Relaxed crystal structures

Mn2Fe2O5 (Cmcm), relaxed in r2SCAN+U:
{"group": "Cmcm", "cell": {"a": 2.936, "b": 10.002, "c": 12.707}, "sites": [["Mn", "4a", 0, 0, 0], ["Mn", "4c", 0, 0.5094, 0.25], ["Fe", "8f", 0, 0.2613, 0.1158], ["O", "4c", 0, 0.1626, 0.25], ["O", "8f", 0, 0.3527, 0.5482], ["O", "8f", 0, 0.1024, 0.6435]]}

Mn2FeO4 (Imma), relaxed in PBE+U:
{"group": "Imma", "cell": {"a": 5.944, "b": 6.007, "c": 9.132}, "sites": [["Mn", "4e", 0, 0.25, 0.1275], ["Fe", "4b", 0, 0, 0.5], ["Mn", "4d", 0.25, 0.25, 0.75], ["O", "8h", 0, 0.0317, 0.7345], ["O", "8i", 0.2275, 0.25, 0.5033]]}

Ni2MnNbO6 (P1), relaxed in r2SCAN:
{"group": "P1", "cell": {"a": 5.574, "b": 5.393, "c": 5.476, "alpha": 55.78, "beta": 53.78, "gamma": 56.5}, "sites": [["Ni", "1a", 0.352, 0.352, 0.352], ["Ni", "1a", 0.6546, 0.6592, 0.6438], ["Mn", "1a", 0.1471, 0.1504, 0.1398], ["Nb", "1a", 0.8607, 0.8418, 0.8614], ["O", "1a", 0.5869, 0.9509, 0.2337], ["O", "1a", 0.2414, 0.5595, 0.9303], ["O", "1a", 0.9501, 0.2393, 0.5415], ["O", "1a", 0.4447, 0.0584, 0.7582], ["O", "1a", 0.7457, 0.465, 0.0401], ["O", "1a", 0.0638, 0.7646, 0.4269]]}
